Relaxed surfaces of La7C54 (P-31m)

Miller indices refer to the conventional cell with roughly a = 7.5 Å, c = 14.2 Å. A slab's termination, or an adsorbate's site, needn't be the most stable one. Unless it was free, the lattice is the bulk crystal's, which may come from another functional.

A (0001) slab (54 C and 7 La atoms), relaxed in r2SCAN+rVV10 with the first 19 atoms held:
61
Lattice="7.4516 0 0 -3.7258 6.4533 0 0 0 27.4107" pbc="T T F"
La 0 0 12.49
C 3.724 0.718 14.721
C 2.491 1.435 14.717
C 4.963 1.44 14.717
C -0.003 2.875 14.717
C 2.486 2.869 14.721
C 4.968 2.866 14.721
C -1.24 3.584 14.721
C 1.242 3.588 14.721
C 3.723 3.578 14.717
C -1.234 5.018 14.717
C 1.237 5.013 14.717
C -0.002 5.735 14.721
C 1.251 0.722 14.794
C 6.201 0.723 14.794
C 0 1.445 14.794
C 3.725 5.009 14.794
C -2.475 5.731 14.794
C 2.475 5.731 14.794
La 4.956 0 7.915
La 1.248 2.161 7.915
La -2.478 4.292 7.915
C 1.25 0.722 10.176
C 3.729 0.716 10.244
C 6.201 0.722 10.176
C 0 1.444 10.176
C 2.488 1.44 10.244
C 4.961 1.435 10.244
C 0.003 2.875 10.244
C 2.481 2.865 10.244
C 4.967 2.872 10.244
C -1.244 3.588 10.244
C 1.241 3.582 10.244
C 3.729 3.578 10.244
C -1.238 5.013 10.244
C 1.235 5.018 10.244
C 3.726 5.009 10.176
C -2.475 5.731 10.176
C 0.004 5.737 10.244
C 2.475 5.731 10.176
La 2.52 0 17.166
La -1.26 2.182 17.166
La 2.466 4.271 17.166
C 1.244 0.716 19.642
C 6.21 0.719 19.642
C -0.002 1.435 19.642
C 2.484 1.433 19.646
C 4.969 1.434 19.646
C -0.001 2.868 19.646
C 3.725 3.586 19.646
C -1.242 5.02 19.646
C 1.243 5.019 19.646
C 3.724 5.018 19.642
C -2.482 5.737 19.642
C 2.484 5.734 19.642
C 3.723 0.716 19.653
C 2.484 2.871 19.653
C 4.97 2.866 19.653
C -1.242 3.582 19.653
C 1.245 3.587 19.653
C -0.003 5.738 19.653

A (10-10) slab (216 C and 28 La atoms), relaxed in r2SCAN+rVV10:
244
Lattice="14.9032 0 0 7.4516 14.2004 0 0 0 28.5465" pbc="T T F"
La 7.455 5.214 7.276
La 12.411 5.184 7.278
La 17.378 5.202 7.278
La 4.977 8.999 7.278
La 9.944 9.017 7.278
La 14.9 8.986 7.276
C 3.726 7.1 8.516
C 6.21 7.094 8.521
C 8.693 7.113 8.522
C 11.177 7.1 8.52
C 13.662 7.087 8.522
C 16.144 7.107 8.521
C 3.72 3.739 8.797
C 8.683 3.735 8.805
C 11.166 3.7 8.781
C 13.65 3.687 8.768
C 16.142 3.699 8.778
C 6.21 3.767 8.814
C 16.145 10.434 8.814
C 6.213 10.501 8.778
C 8.704 10.514 8.768
C 11.189 10.5 8.781
C 13.672 10.465 8.805
C 18.635 10.462 8.797
C 4.968 7.041 9.236
C 7.451 7.149 9.249
C 9.934 7.07 9.24
C 12.421 7.13 9.24
C 14.903 7.051 9.249
C 17.386 7.16 9.236
C 2.483 3.342 9.408
C 4.968 3.449 9.424
C 9.923 3.365 9.394
C 12.408 3.363 9.414
C 14.894 3.365 9.374
C 7.461 10.835 9.374
C 9.946 10.837 9.414
C 12.431 10.835 9.394
C 17.387 10.751 9.424
C 19.871 10.858 9.408
C 7.443 3.426 9.455
C 14.912 10.774 9.455
C 2.491 2.681 10.701
C 9.92 2.695 10.698
C 12.404 2.812 10.749
C 14.892 2.785 10.72
C 4.973 7.044 10.676
C 7.451 7.104 10.682
C 9.93 7.147 10.678
C 12.425 7.053 10.678
C 14.903 7.096 10.682
C 17.382 7.157 10.676
C 7.463 11.415 10.72
C 9.951 11.388 10.749
C 12.435 11.505 10.698
C 19.864 11.519 10.701
C 4.969 2.878 10.762
C 7.443 2.852 10.785
C 14.911 11.349 10.785
C 17.386 11.322 10.762
C 3.732 2.548 11.399
C 8.679 2.511 11.408
C 11.166 2.526 11.395
C 16.135 2.509 11.388
C 13.653 2.626 11.419
C 6.213 7.009 11.389
C 13.665 7.014 11.389
C 3.726 7.1 11.389
C 11.177 7.1 11.391
C 8.69 7.186 11.389
C 16.142 7.191 11.389
C 8.701 11.574 11.419
C 6.219 11.692 11.388
C 11.188 11.674 11.395
C 13.675 11.689 11.408
C 18.623 11.653 11.399
C 6.203 2.665 11.454
C 16.152 11.535 11.454
La 0 0 12.128
La 17.325 4.803 12.247
La 5.03 9.398 12.247
La 9.874 4.802 12.272
La 12.48 9.398 12.272
C 1.239 2.337 12.826
C 6.21 2.29 12.842
C 8.676 2.268 12.829
C 11.156 2.335 12.822
C 13.654 2.342 12.833
C 3.728 2.354 12.824
C 6.209 7.005 12.825
C 13.66 7.016 12.827
C 3.726 7.1 12.827
C 11.177 7.1 12.829
C 8.695 7.184 12.827
C 16.146 7.195 12.825
C 18.627 11.847 12.824
C 8.701 11.858 12.833
C 11.198 11.865 12.822
C 13.679 11.933 12.829
C 16.145 11.91 12.842
C 21.116 11.863 12.826
C 7.444 2.212 13.547
C 9.916 2.263 13.549
C 12.438 11.937 13.549
C 14.911 11.988 13.547
C 2.48 2.348 13.553
C 4.967 2.289 13.55
C 14.9 2.333 13.551
C 12.406 2.354 13.552
C 4.965 6.997 13.556
C 12.416 7.007 13.556
C 7.451 7.093 13.553
C 14.904 7.107 13.553
C 9.938 7.193 13.556
C 17.389 7.203 13.556
C 9.948 11.846 13.552
C 7.455 11.867 13.551
C 17.388 11.912 13.55
C 19.875 11.852 13.553
La 3.587 0.009 14.273
La 6.217 4.675 14.273
La 13.657 4.687 14.273
La 8.697 9.514 14.273
La 16.138 9.525 14.273
La 18.767 14.191 14.273
C 7.444 2.212 15
C 2.48 2.348 14.993
C 4.967 2.289 14.996
C 9.916 2.263 14.998
C 14.9 2.333 14.995
C 12.406 2.354 14.995
C 4.965 6.997 14.99
C 12.416 7.007 14.991
C 7.451 7.093 14.994
C 14.904 7.107 14.994
C 9.938 7.193 14.991
C 17.389 7.203 14.99
C 9.948 11.846 14.995
C 7.455 11.867 14.995
C 12.438 11.937 14.998
C 17.388 11.912 14.996
C 19.875 11.852 14.993
C 14.911 11.988 15
C 1.239 2.337 15.721
C 6.21 2.29 15.704
C 8.676 2.268 15.718
C 11.156 2.335 15.725
C 13.654 2.342 15.713
C 3.728 2.354 15.722
C 6.209 7.005 15.721
C 13.66 7.016 15.72
C 3.726 7.1 15.72
C 11.177 7.1 15.718
C 8.695 7.184 15.72
C 16.146 7.195 15.721
C 18.627 11.847 15.722
C 8.701 11.858 15.713
C 11.198 11.865 15.725
C 13.679 11.933 15.718
C 16.145 11.91 15.704
C 21.116 11.863 15.721
La 9.874 4.802 16.275
La 17.325 4.803 16.299
La 5.03 9.398 16.299
La 12.48 9.398 16.275
La 0 0 16.418
C 3.732 2.548 17.147
C 8.679 2.511 17.139
C 13.653 2.626 17.127
C 6.203 2.665 17.092
C 16.152 11.535 17.092
C 8.701 11.574 17.127
C 13.675 11.689 17.139
C 18.623 11.653 17.147
C 11.166 2.526 17.152
C 16.135 2.509 17.158
C 6.213 7.009 17.158
C 13.665 7.014 17.157
C 3.726 7.1 17.157
C 11.177 7.1 17.156
C 8.69 7.186 17.157
C 16.142 7.191 17.158
C 6.219 11.692 17.158
C 11.188 11.674 17.152
C 2.491 2.681 17.846
C 9.92 2.695 17.848
C 12.404 2.812 17.797
C 14.892 2.785 17.827
C 4.969 2.878 17.785
C 7.443 2.852 17.761
C 14.911 11.349 17.761
C 17.386 11.322 17.785
C 7.463 11.415 17.827
C 9.951 11.388 17.797
C 12.435 11.505 17.848
C 19.864 11.519 17.846
C 4.973 7.044 17.871
C 7.451 7.104 17.864
C 9.93 7.147 17.868
C 12.425 7.053 17.868
C 14.903 7.096 17.864
C 17.382 7.157 17.871
C 2.483 3.342 19.139
C 4.968 3.449 19.122
C 7.443 3.426 19.091
C 12.408 3.363 19.132
C 9.946 10.837 19.132
C 14.912 10.774 19.091
C 17.387 10.751 19.122
C 19.871 10.858 19.139
C 9.923 3.365 19.152
C 14.894 3.365 19.172
C 7.461 10.835 19.172
C 12.431 10.835 19.152
C 4.968 7.041 19.31
C 7.451 7.149 19.298
C 9.934 7.07 19.307
C 12.421 7.13 19.307
C 14.903 7.051 19.298
C 17.386 7.16 19.31
C 3.72 3.739 19.75
C 8.683 3.735 19.741
C 6.21 3.767 19.733
C 16.145 10.434 19.733
C 13.672 10.465 19.741
C 18.635 10.462 19.75
C 11.166 3.7 19.766
C 13.65 3.687 19.779
C 16.142 3.699 19.769
C 6.213 10.501 19.769
C 8.704 10.514 19.779
C 11.189 10.5 19.766
C 3.726 7.1 20.031
C 6.21 7.094 20.025
C 8.693 7.113 20.024
C 11.177 7.1 20.027
C 13.662 7.087 20.024
C 16.144 7.107 20.025
La 7.455 5.214 21.27
La 12.411 5.184 21.268
La 17.378 5.202 21.269
La 4.977 8.999 21.269
La 9.944 9.017 21.268
La 14.9 8.986 21.27

A (0001) slab (108 C and 14 La atoms), relaxed in r2SCAN+rVV10:
122
Lattice="7.4516 0 0 0 12.9065 0 0 0 29.8404" pbc="T T F"
La 7.426 0 8.06
C 2.47 2.878 10.049
C 1.229 3.595 10.046
C 3.706 3.594 10.032
C 1.229 5.023 10.024
C 3.707 5.021 10.025
C 6.192 5.027 10.024
C 2.466 5.735 10.021
C 4.954 5.739 10.019
C 7.433 5.738 10.025
C 2.466 7.171 10.021
C 4.954 7.168 10.019
C 7.433 7.168 10.025
C 1.229 7.884 10.024
C 3.707 7.885 10.025
C 6.192 7.879 10.024
C 1.229 9.312 10.046
C 3.706 9.313 10.032
C 2.47 10.029 10.049
C 3.708 0.718 10.084
C 2.479 1.442 10.075
C 4.943 1.446 10.075
C 4.948 2.874 10.061
C 7.433 2.887 10.063
C 6.193 3.592 10.056
C 6.193 9.314 10.056
C 4.948 10.033 10.061
C 7.433 10.02 10.063
C 2.479 11.464 10.075
C 4.943 11.46 10.075
C 3.708 12.188 10.084
C 1.235 0.724 10.166
C 6.184 0.723 10.169
C 7.436 1.449 10.162
C 7.436 11.457 10.162
C 1.235 12.183 10.166
C 6.184 12.183 10.169
La 2.5 0 12.518
La 6.19 2.19 12.511
La 2.481 4.318 12.494
La 6.174 6.453 12.492
La 2.481 8.589 12.494
La 6.19 10.717 12.511
C 1.243 0.717 14.932
C 3.727 0.715 14.938
C 6.209 0.717 14.921
C 0.001 1.435 14.922
C 2.484 1.434 14.93
C 4.969 1.434 14.935
C 0 2.867 14.928
C 2.483 2.868 14.916
C 4.968 2.869 14.923
C 1.243 3.585 14.924
C 3.726 3.586 14.912
C 6.209 3.584 14.918
C 1.242 5.019 14.911
C 3.725 5.018 14.919
C 6.208 5.02 14.905
C 2.482 5.736 14.908
C 4.968 5.736 14.92
C 7.45 5.738 14.903
C 2.482 7.171 14.908
C 4.968 7.17 14.92
C 7.45 7.169 14.903
C 1.242 7.887 14.911
C 3.725 7.888 14.919
C 6.208 7.887 14.905
C 1.243 9.321 14.924
C 3.726 9.32 14.912
C 6.209 9.322 14.918
C 0 10.04 14.928
C 2.483 10.039 14.916
C 4.968 10.038 14.923
C 0.001 11.471 14.922
C 2.484 11.473 14.93
C 4.969 11.473 14.935
C 1.243 12.189 14.932
C 3.727 12.191 14.938
C 6.209 12.19 14.921
La 5.004 0 17.348
La 1.244 2.135 17.347
La 4.987 4.264 17.329
La 1.226 6.453 17.323
La 4.987 8.643 17.329
La 1.244 10.771 17.347
C 3.742 5.004 19.678
C 2.491 5.729 19.674
C 4.994 5.73 19.671
C 2.491 7.177 19.674
C 4.994 7.177 19.671
C 3.742 7.902 19.678
C 1.26 0.718 19.819
C 3.745 0.715 19.816
C 6.224 0.715 19.821
C 0.019 1.432 19.816
C 2.497 1.43 19.817
C 4.986 1.426 19.817
C 0.019 2.859 19.808
C 2.497 2.858 19.794
C 4.985 2.861 19.785
C 1.255 3.576 19.791
C 3.745 3.566 19.777
C 6.229 3.58 19.78
C 1.247 5.011 19.766
C 6.235 5.007 19.765
C 0.018 5.735 19.757
C 0.018 7.171 19.757
C 1.247 7.895 19.766
C 6.235 7.899 19.765
C 1.255 9.331 19.791
C 3.745 9.34 19.777
C 6.229 9.327 19.78
C 0.019 10.047 19.808
C 2.497 10.048 19.794
C 4.985 10.045 19.785
C 0.019 11.474 19.816
C 2.497 11.476 19.817
C 4.986 11.481 19.817
C 1.26 12.188 19.819
C 3.745 12.192 19.816
C 6.224 12.192 19.821
La 3.751 6.453 21.781

A (0001) slab (54 C and 7 La atoms), relaxed in r2SCAN+rVV10 with the first 21 atoms held:
61
Lattice="7.4516 0 0 -3.7258 6.4533 0 0 0 27.6143" pbc="T T F"
La 2.491 0 12.49
La -1.246 2.157 12.49
La 2.48 4.296 12.49
C 1.243 0.718 14.92
C 3.726 0.716 14.92
C 6.209 0.718 14.92
C 0 1.435 14.92
C 2.483 1.434 14.92
C 4.968 1.434 14.92
C 0 2.867 14.92
C 2.483 2.869 14.92
C 4.969 2.869 14.92
C -1.243 3.585 14.92
C 1.243 3.585 14.92
C 3.726 3.586 14.92
C -1.243 5.02 14.92
C 1.243 5.02 14.92
C 3.726 5.018 14.92
C -2.483 5.736 14.92
C 0 5.737 14.92
C 2.483 5.736 14.92
La 0 0 7.991
C 2.494 1.437 10.045
C 4.96 1.442 10.045
C -0.003 2.878 10.045
C 3.723 3.575 10.045
C -1.232 5.016 10.045
C 1.234 5.012 10.045
C 1.251 0.723 10.121
C 3.724 0.719 10.056
C 6.2 0.722 10.121
C 0.001 1.445 10.121
C 2.487 2.869 10.056
C 4.967 2.865 10.056
C -1.239 3.584 10.056
C 1.241 3.588 10.056
C 3.726 5.008 10.121
C -2.475 5.73 10.121
C -0.002 5.734 10.056
C 2.474 5.731 10.121
La 4.969 0 17.356
La 1.241 2.15 17.356
La -2.484 4.303 17.356
C 1.242 0.719 19.819
C 3.728 0.716 19.819
C 6.208 0.716 19.819
C 0.002 1.435 19.819
C 2.482 1.435 19.819
C 4.968 1.431 19.819
C 0.002 2.867 19.819
C 2.482 2.867 19.819
C 4.968 2.87 19.819
C -1.244 3.586 19.819
C 1.242 3.583 19.819
C 3.728 3.586 19.819
C -1.244 5.018 19.819
C 1.242 5.022 19.819
C 3.728 5.018 19.819
C -2.484 5.734 19.819
C 0.002 5.737 19.819
C 2.482 5.737 19.819

A (10-13) slab (162 C and 21 La atoms), relaxed in r2SCAN+rVV10 with the first 61 atoms held:
183
Lattice="7.4516 0 0 3.7258 24.0094 0 0 0 26.4605" pbc="T T F"
C 3.724 19.546 11.637
C 1.243 3.621 11.746
C 3.726 3.622 11.745
C 6.209 3.621 11.746
C 6.201 19.585 11.698
C 8.703 19.586 11.698
C 2.475 11.658 11.8
C 4.977 11.657 11.8
C 7.454 11.704 11.857
La 6.206 23.308 11.903
La 1.246 7.376 12.005
C 4.963 18.961 12.06
C 7.451 19.003 12.125
C 9.943 18.965 12.057
C 2.483 3.043 12.17
C 4.968 3.043 12.17
C 7.452 3.042 12.171
C 3.726 11.075 12.227
C 6.214 11.125 12.287
C 8.686 11.128 12.284
C 4.968 17.814 12.907
C 7.449 17.804 12.909
C 9.938 17.812 12.909
C 2.483 1.886 13.019
C 4.969 1.886 13.019
C 7.452 1.887 13.018
C 3.728 9.967 13.136
C 6.21 9.973 13.127
C 8.691 9.97 13.129
La 3.726 13.602 13.23
La 9.943 21.568 13.179
La 4.96 5.637 13.281
C 3.723 17.237 13.325
C 6.212 17.235 13.332
C 8.693 17.232 13.334
C 1.243 1.309 13.442
C 3.726 1.308 13.443
C 6.209 1.309 13.442
C 2.484 9.39 13.554
C 4.965 9.393 13.552
C 7.454 9.401 13.551
C 3.725 16.129 14.233
C 6.217 16.076 14.176
C 8.689 16.08 14.174
C 1.243 0.152 14.291
C 3.726 0.153 14.29
C 6.209 0.152 14.291
C 7.452 8.201 14.335
C 2.489 8.243 14.4
C 4.96 8.24 14.403
La 6.206 19.829 14.455
La 1.246 3.897 14.557
C 7.45 15.501 14.604
C 2.475 15.547 14.66
C 4.977 15.547 14.66
C 3.726 23.583 14.715
C 6.209 23.584 14.714
C 8.694 23.584 14.714
C 1.251 7.619 14.762
C 6.2 7.619 14.763
C 3.728 7.659 14.824
C 6.192 0.98 8.176
C 4.993 9.037 8.22
C 7.463 9.026 8.244
C 3.728 0.99 8.279
C 4.955 0.279 8.406
C 6.232 8.338 8.443
C 7.438 0.34 8.494
C 1.204 1.124 8.463
La 6.909 3.253 8.45
C 2.51 9.175 8.471
La 4.159 11.246 8.473
C 2.471 0.38 8.591
C 3.744 8.411 8.553
C 8.708 8.415 8.573
La 7.463 19.405 8.594
C 3.731 17.478 8.939
C 6.212 17.405 8.953
C 8.702 17.405 8.958
C 6.217 7.056 9.11
C 3.717 23.037 9.115
C 8.689 23.009 9.069
C 1.262 7.098 9.188
C 3.738 7.113 9.194
C 7.455 16.727 9.199
C 4.96 16.77 9.181
C 9.953 16.771 9.186
C 6.191 23.052 9.153
La 2.82 2.938 9.296
C 4.975 6.465 9.511
C 7.467 6.478 9.537
La 8.301 10.888 9.488
C 4.953 22.449 9.538
C 7.441 22.448 9.514
C 9.931 22.412 9.465
C 2.494 6.517 9.601
C 2.491 15.411 9.7
C 4.97 15.407 9.689
C 7.454 15.394 9.736
C 3.728 14.747 9.95
C 6.21 14.753 9.985
C 8.698 14.766 10.007
C 9.936 21.265 10.34
C 4.969 5.284 10.353
C 7.456 5.322 10.399
C 4.957 21.27 10.355
C 7.447 21.329 10.426
C 2.488 5.382 10.48
C 3.732 13.421 10.527
C 6.219 13.468 10.622
C 8.69 13.507 10.68
La 6.131 0.823 10.823
C 6.216 4.74 10.822
C 1.244 4.758 10.849
C 3.72 20.69 10.778
C 6.196 20.726 10.82
C 8.698 20.717 10.812
C 3.735 4.816 10.93
La 5.058 8.911 10.899
C 2.479 12.815 10.917
C 4.975 12.811 10.913
C 7.452 12.921 11.082
C 7.451 14.284 15.379
C 2.477 14.393 15.548
C 4.972 14.39 15.543
C 3.716 22.389 15.53
La 5.046 2.372 15.637
C 1.256 6.479 15.64
C 6.205 6.488 15.648
La 9.845 18.294 15.561
C 6.208 22.446 15.611
C 8.687 22.465 15.638
C 3.732 6.514 15.682
C 6.213 13.698 15.781
C 8.685 13.737 15.838
C 3.72 13.783 15.934
C 7.456 5.876 16.034
C 4.963 21.822 15.981
C 2.495 5.935 16.105
C 4.967 5.94 16.121
C 7.447 21.882 16.061
C 9.934 21.921 16.108
C 6.205 12.439 16.453
C 3.724 12.458 16.51
C 8.693 12.452 16.476
C 7.45 11.811 16.725
C 2.482 11.798 16.771
C 4.961 11.794 16.761
C 2.498 4.756 16.923
C 7.463 4.757 16.946
C 4.958 20.688 16.86
C 7.436 20.726 16.924
C 9.928 20.74 16.95
C 4.972 4.793 16.996
La 6.602 16.316 16.972
La 0.906 0.257 17.164
C 1.261 4.153 17.307
C 3.735 4.167 17.345
C 2.492 10.435 17.279
C 4.95 10.433 17.275
C 7.448 10.478 17.261
C 3.713 20.092 17.266
C 6.19 20.107 17.273
C 6.214 4.195 17.391
C 8.686 20.149 17.35
C 3.721 9.726 17.522
C 6.202 9.799 17.503
C 8.691 9.799 17.508
C 1.255 2.816 17.869
La 7.441 7.8 17.866
C 3.708 18.794 17.907
C 6.195 18.789 17.887
C 2.521 2.072 17.997
C 3.74 2.855 17.967
La 3.292 15.958 17.987
C 4.941 18.03 17.99
C 8.671 18.867 18.018
La 7.995 23.952 18.01
C 6.222 2.916 18.055
C 7.449 2.206 18.182
C 7.44 18.179 18.217
C 9.91 18.167 18.241
C 4.985 2.216 18.284

A (10-11) slab (108 C and 14 La atoms), relaxed in r2SCAN+rVV10 with the first 62 atoms held:
122
Lattice="7.4516 0 0 3.7258 15.598 0 0 0 30.1116" pbc="T T F"
La 7.452 12.928 12.118
La 8.697 7.784 12.15
C 1.243 4.981 12.444
C 3.726 4.98 12.445
C 6.209 4.981 12.444
C 3.724 15.256 12.387
C 6.201 15.324 12.413
C 8.703 15.324 12.414
C 7.452 10.234 12.481
C 2.489 10.306 12.508
C 4.96 10.308 12.504
C 3.726 4.388 13.749
C 3.724 14.661 13.695
C 6.201 14.726 13.729
C 8.703 14.726 13.728
C 1.243 4.387 13.751
C 6.209 4.387 13.751
C 2.484 9.712 13.804
C 4.965 9.71 13.808
C 7.454 9.712 13.815
La 6.217 1.582 14.051
La 4.971 6.899 14.097
C 9.943 14.361 14.346
C 2.483 4.091 14.403
C 4.969 4.091 14.403
C 7.452 4.09 14.404
C 4.963 14.359 14.35
C 7.451 14.427 14.386
C 3.728 9.421 14.455
C 6.21 9.413 14.462
C 8.691 9.415 14.458
C 4.968 13.773 15.65
C 2.483 3.497 15.709
C 4.969 3.497 15.709
C 7.452 3.498 15.707
C 3.726 8.759 15.725
C 7.449 13.765 15.657
C 9.938 13.772 15.653
C 6.214 8.827 15.761
C 8.686 8.825 15.766
La 2.48 0.69 16.015
La 8.686 6.006 16.061
C 3.723 13.474 16.297
C 6.212 13.476 16.304
C 8.693 13.474 16.307
C 1.243 3.201 16.361
C 3.726 3.2 16.362
C 6.209 3.201 16.361
C 2.475 8.46 16.383
C 4.977 8.46 16.382
C 7.454 8.525 16.416
C 6.217 12.879 17.608
C 8.689 12.881 17.603
C 3.725 12.953 17.631
C 1.243 2.607 17.667
C 3.726 2.608 17.666
C 6.209 2.607 17.667
C 2.475 7.863 17.698
C 4.977 7.862 17.698
C 7.454 7.93 17.725
La 3.726 10.258 17.993
La 9.932 15.403 17.961
La 2.879 4.919 7.843
La 7.026 4.934 7.858
C 3.737 2.825 8.538
C 6.197 2.826 8.542
C 1.238 2.918 8.563
C 2.479 2.321 9
C 4.969 2.297 9.008
C 7.451 2.344 9.026
C 8.692 5.91 9.707
C 3.737 5.996 9.763
C 6.204 6.014 9.779
C 2.476 1.225 9.964
C 4.971 1.294 10.04
C 7.452 1.309 10.05
C 2.488 5.739 10.416
C 7.448 5.745 10.435
C 4.97 5.8 10.444
C 1.232 0.785 10.541
C 3.728 0.789 10.527
C 6.215 0.863 10.599
C 1.231 0.008 11.752
C 6.219 0.016 11.76
C 3.725 0.06 11.767
C 2.481 5.259 11.786
C 4.973 5.266 11.79
C 7.451 5.256 11.793
C 3.726 10.708 11.926
C 6.21 10.725 11.927
C 8.684 10.654 11.864
La 2.497 2.462 12.297
La 4.954 5.126 17.814
C 4.967 12.461 18.185
C 7.452 12.478 18.186
C 9.945 12.533 18.247
C 2.479 2.322 18.322
C 4.971 2.329 18.325
C 7.452 2.333 18.319
C 3.726 7.529 18.344
C 6.221 7.58 18.36
C 8.684 7.572 18.352
C 8.688 6.726 19.512
C 3.724 6.8 19.585
C 6.22 6.803 19.57
C 2.481 1.788 19.667
C 4.963 1.85 19.695
C 7.455 1.843 19.676
C 2.48 6.294 20.071
C 7.451 6.28 20.062
C 4.976 6.364 20.147
C 1.248 1.575 20.332
C 3.715 1.592 20.348
C 6.211 1.678 20.404
C 7.452 5.245 21.085
C 2.482 5.291 21.104
C 4.973 5.267 21.112
C 6.214 4.67 21.549
C 1.254 4.762 21.569
C 3.714 4.763 21.573
La 4.572 2.67 22.269
La 7.877 2.655 22.254
